Relaxed surfaces of CaSrFeAlO5 (P212121)

Miller indices refer to the conventional cell with roughly a = 5.4 Å, b = 14.8 Å, c = 5.6 Å. A slab's termination, or an adsorbate's site, needn't be the most stable one. Unless it was free, the lattice is the bulk crystal's, which may come from another functional.

A (001) slab with OH added as an adsorbate (Al8Ca8Fe8HO41Sr8, net moment 1 μB), relaxed in r2SCAN with the first 21 atoms held:
74
Lattice="5.407 0 0 0 14.7803 0 0 0 26.8004" pbc="T T F"
O 1.552 0.236 6.835
O 1.48 7.463 6.816
O 3.353 10.889 7.102
Sr 2.789 5.64 7.265
O 5.268 5.252 7.435
Al 4.936 10.909 7.681
Sr 2.534 12.998 7.824
O 5.081 2.227 7.944
Fe 0.16 0.337 7.958
Fe 0.138 7.173 8.021
Ca 2.473 9.054 8.024
Ca 2.766 1.612 8.167
O 0.168 9.431 8.213
O 0.189 12.377 8.233
Al 0.199 3.847 8.393
O 1.989 3.776 8.69
O 3.818 7.25 8.982
O 4.016 14.72 9.054
O 1.309 0.109 9.491
O 1.13 7.116 9.615
O 4.735 4.019 9.938
Al 2.967 3.855 10.229
O 2.7 9.534 10.319
O 2.883 12.559 10.38
Ca 5.357 13.133 10.407
Fe 2.732 7.322 10.645
Sr 5.352 9.081 10.593
Fe 2.737 14.508 10.72
Sr 0.019 1.733 10.829
O 2.76 2.241 10.896
O 2.521 5.27 11.116
Ca 0.131 5.765 11.191
Al 2.491 11.036 11.169
O 0.77 11.235 11.633
O 4.153 7.494 12.048
O 4.162 14.562 12.006
O 1.454 14.662 12.202
O 1.465 7.621 12.291
O 3.487 10.943 12.655
Al 5.205 11.16 13.131
Ca 2.817 1.578 13.177
O 5.202 2.062 13.197
O 0.017 5.092 13.381
Sr 2.718 5.679 13.484
Fe 0.028 0 13.565
Fe 0.052 7.676 13.568
Sr 2.673 13.06 13.747
Ca 2.657 8.984 13.821
O 0.207 9.659 13.945
O 0.058 12.699 13.932
Al 0.251 3.501 14.057
O 2.016 3.371 14.352
O 3.874 0.216 14.843
O 4.023 7.316 14.78
O 1.274 0.222 15.093
O 1.309 7.371 15.09
O 4.694 3.587 15.587
Al 2.907 3.588 15.889
O 3.222 12.127 15.878
Ca 0.087 5.741 16.08
Fe 2.729 0.255 16.295
O 2.406 5.212 16.323
O 2.738 9.307 16.341
Ca 5.251 13.05 16.301
Fe 2.901 7.17 16.35
Sr 5.289 9.102 16.459
Al 2.314 10.945 16.646
O 2.582 2.164 16.835
Sr 0.055 1.648 16.955
O 0.744 11.207 17.189
O 4.353 7.088 17.433
O 3.958 14.627 17.418
O 1.423 14.4 17.549
H 1.947 14.116 18.304

A (001) slab with O2H added as an adsorbate (Al8Ca8Fe8HO42Sr8, net moment 1 μB), relaxed in r2SCAN with the first 21 atoms held:
75
Lattice="5.407 0 0 0 14.7803 0 0 0 26.8004" pbc="T T F"
O 1.552 0.236 6.835
O 1.48 7.463 6.816
O 3.353 10.889 7.102
Sr 2.789 5.64 7.265
O 5.268 5.252 7.435
Al 4.936 10.909 7.681
Sr 2.534 12.998 7.824
O 5.081 2.227 7.944
Fe 0.16 0.337 7.958
Fe 0.138 7.173 8.021
Ca 2.473 9.054 8.024
Ca 2.766 1.612 8.167
O 0.168 9.431 8.213
O 0.189 12.377 8.233
Al 0.199 3.847 8.393
O 1.989 3.776 8.69
O 3.818 7.25 8.982
O 4.016 14.72 9.054
O 1.309 0.109 9.491
O 1.13 7.116 9.615
O 4.735 4.019 9.938
Al 2.968 3.859 10.227
O 2.696 9.526 10.323
O 2.883 12.553 10.377
Ca 5.356 13.132 10.406
Fe 2.73 7.326 10.646
Sr 5.352 9.078 10.593
Fe 2.737 14.499 10.718
Sr 0.021 1.733 10.825
O 2.761 2.244 10.888
O 2.519 5.269 11.121
Ca 0.135 5.76 11.208
Al 2.488 11.032 11.168
O 0.768 11.237 11.636
O 4.154 7.49 12.048
O 4.165 14.565 11.996
O 1.457 14.664 12.208
O 1.462 7.623 12.295
O 3.482 10.943 12.655
Ca 2.829 1.586 13.145
Al 5.199 11.167 13.132
O 5.21 2.056 13.195
O 0.015 5.072 13.411
Sr 2.714 5.683 13.49
Fe 0.027 0.006 13.567
Fe 0.046 7.697 13.569
Sr 2.66 13.055 13.747
Ca 2.646 8.993 13.829
O 0.206 9.669 13.947
O 0.043 12.708 13.931
Al 0.264 3.476 14.082
O 2.037 3.356 14.348
O 3.849 0.218 14.818
O 4.017 7.334 14.778
O 1.247 0.214 15.121
O 1.304 7.384 15.089
O 4.717 3.555 15.62
Al 2.92 3.588 15.886
O 3.209 12.13 15.877
Ca 0.082 5.744 16.051
Fe 2.73 0.308 16.254
O 2.418 5.218 16.293
Ca 5.211 13.06 16.31
Fe 2.898 7.179 16.352
O 2.727 9.315 16.36
Sr 5.28 9.106 16.469
Al 2.297 10.958 16.656
O 2.564 2.195 16.865
Sr 0.07 1.724 17.151
O 0.716 11.217 17.162
O 4.354 7.077 17.426
O 3.949 14.679 17.423
O 1.41 14.454 17.489
H 2.763 14.526 18.745
O 1.781 14.538 18.876

A (001) slab with O2H added as an adsorbate (Al8Ca8Fe8HO42Sr8, net moment 1 μB), relaxed in r2SCAN with the first 21 atoms held:
75
Lattice="5.407 0 0 0 14.7803 0 0 0 26.8004" pbc="T T F"
O 1.552 0.236 6.835
O 1.48 7.463 6.816
O 3.353 10.889 7.102
Sr 2.789 5.64 7.265
O 5.268 5.252 7.435
Al 4.936 10.909 7.681
Sr 2.534 12.998 7.824
O 5.081 2.227 7.944
Fe 0.16 0.337 7.958
Fe 0.138 7.173 8.021
Ca 2.473 9.054 8.024
Ca 2.766 1.612 8.167
O 0.168 9.431 8.213
O 0.189 12.377 8.233
Al 0.199 3.847 8.393
O 1.989 3.776 8.69
O 3.818 7.25 8.982
O 4.016 14.72 9.054
O 1.309 0.109 9.491
O 1.13 7.116 9.615
O 4.735 4.019 9.938
Al 2.968 3.858 10.226
O 2.7 9.534 10.319
O 2.882 12.559 10.377
Ca 5.356 13.132 10.405
Fe 2.732 7.323 10.646
Sr 5.352 9.079 10.593
Fe 2.739 14.506 10.717
Sr 0.023 1.735 10.824
O 2.764 2.24 10.883
O 2.518 5.266 11.122
Ca 0.136 5.76 11.208
Al 2.489 11.036 11.167
O 0.769 11.239 11.633
O 4.157 7.489 12.045
O 4.168 14.567 11.995
O 1.461 14.67 12.21
O 1.465 7.625 12.292
O 3.485 10.946 12.652
Ca 2.831 1.594 13.144
Al 5.201 11.17 13.13
O 5.215 2.057 13.194
O 0.015 5.074 13.409
Sr 2.717 5.687 13.492
Fe 0.027 0.008 13.563
Fe 0.051 7.698 13.568
Sr 2.661 13.054 13.75
Ca 2.65 8.997 13.832
O 0.209 9.671 13.944
O 0.048 12.712 13.926
Al 0.266 3.479 14.081
O 2.039 3.361 14.347
O 3.843 0.221 14.811
O 4.021 7.338 14.777
O 1.236 0.208 15.131
O 1.308 7.384 15.085
O 4.718 3.558 15.619
Al 2.922 3.591 15.887
O 3.23 12.111 15.868
Ca 0.086 5.746 16.054
Fe 2.728 0.305 16.25
O 2.422 5.222 16.293
Ca 5.225 13.063 16.305
Fe 2.904 7.182 16.353
O 2.729 9.307 16.366
Sr 5.287 9.11 16.469
Al 2.31 10.953 16.657
O 2.561 2.196 16.86
Sr 0.075 1.721 17.148
O 0.729 11.221 17.158
O 4.36 7.08 17.426
O 3.953 14.674 17.419
O 1.429 14.45 17.496
H 2.824 14.473 18.708
O 1.842 14.453 18.87
